Computed properties of CsRbK2ZnSb2 (R3m)

This crystal was built from Cs2K2BeAs2 (R-3m; itself a constructed crystal) by replacing 50% of the Cs by Rb in an ordered pattern, then replacing Be by Zn, then replacing As by Sb.

Method
We optimised the atoms and lattice with plane-wave HSE06 in our DFT code, keeping the symmetry. For comparison we relaxed it with r2SCAN (our DFT code) and PBEsol+U (VASP; U = 7.5 eV on Zn d).

Computing times, on virtual CPUs of a shared AMD EPYC server
Method | k-points | One run
HSE06 (our DFT code) | 5×5×5 | 60 s on 6 CPUs
r2SCAN (our DFT code) | 5×5×5 | 75 s on 1 CPU
PBEsol+U (VASP) | 5×5×5 | not given
r2SCAN+D4 (VASP) | 5×5×5 | not given
M05-2X (VASP) | 3×3×3 | not given
One run is the wall time to compute the 7-atom cell from scratch, at fixed geometry with those k-points, plus any analysis of its bands, orbitals and charges, which differs between methods.

Spin-orbit coupling is left out of the properties listed below, though the crystal holds Sb.

Properties
Property | Method and value
Band gap (eV) | HSE06 gives 1.31, r2SCAN gives 1.14, PBEsol+U gives 0.77
Formation energy (eV/atom) | HSE06 gives −0.495, r2SCAN gives −0.561
Volume per atom (Å³) | HSE06 gives 47.97, r2SCAN gives 47.29, PBEsol+U gives 45.56
Harmonic-mean electron mass (m_e) | r2SCAN gives 0.268, PBEsol+U gives 0.236
Harmonic-mean hole mass (m_e) | r2SCAN gives 1.46, PBEsol+U gives 1.31

In HSE06 the gap is indirect. M05-2X typically makes a semiconductor's gap 2.1 eV too wide. The hybrid M05-2X in the program VASP disagrees on the band gap, giving 3.13 eV. rMS-RPBEl in the program VASP has no result, as its relaxation didn't settle in 14 steps.

Stability
At 0 K, HSE06 finds no imaginary vibration at the zone centre, though PBEsol in our DFT code finds a vibration that is very soft or unstable.

Structure
Trigonal, R3m (No. 160, hexagonal axes), with a = 6.166 Å, c = 30.595 Å
Zn 3a (0, 0, 0.9996)
K 3a (0, 0, 0.3807), 3a (0, 0, 0.6185)
Sb 3a (0, 0, 0.0808), 3a (0, 0, 0.9180)
Rb 3a (0, 0, 0.2091)
Cs 3a (0, 0, 0.7933)